Relaxed structures: Fm-3m GeTe(110) on F-43m InP(110)

1 cell of GeTe(110) on 1 of InP(110), with [1-10] along [1-10]; the film is strained by −1.0% and −1.0% in the plane and +0.7% along its normal. The learned potential PET-MAD placed the film on the substrate, for up to three pairs of terminations. DFT then relaxed up to 6 Å on each side of the interface, with the rest of the substrate held and the rest of the film rigid, and the same atoms of each slab alone.

The strained slab of Fm-3m GeTe(110) alone (11 Ge and 11 Te atoms), relaxed in r2SCAN+rVV10:
22
Lattice="4.162 0 0 0 5.886 0 0 0 34.56" pbc="T T F"
Te 3.623 1.012 6.678
Ge 3.624 4.212 6.952
Ge 1.543 1.147 8.582
Te 1.543 3.977 8.808
Te 3.622 1.056 10.967
Ge 3.622 4.219 11.087
Ge 1.541 1.089 13.05
Te 1.541 4.032 13.05
Te 3.622 1.089 15.166
Ge 3.622 4.032 15.166
Ge 1.541 1.089 17.283
Te 1.541 4.032 17.283
Te 3.622 1.089 19.399
Ge 3.622 4.032 19.399
Ge 1.541 1.089 21.515
Te 1.541 4.032 21.515
Ge 3.625 4.194 23.474
Te 3.623 1.037 23.562
Te 1.545 3.963 25.75
Ge 1.547 1.134 25.999
Ge 3.628 4.179 27.596
Te 3.625 0.999 27.898
